Relaxed crystal structures

PdCl2 (Pnnm), relaxed in r2SCAN:
{"group": "Pnnm", "cell": {"a": 7.433, "b": 6.197, "c": 3.388}, "sites": [["Pd", "2a", 0, 0, 0], ["Cl", "4g", 0.3748, 0.292, 0]]}

PtS2 (Pnnm), relaxed in r2SCAN:
{"group": "Pnnm", "cell": {"a": 5.509, "b": 5.335, "c": 3.674}, "sites": [["Pt", "2a", 0, 0, 0], ["S", "4g", 0.3688, 0.2469, 0]]}
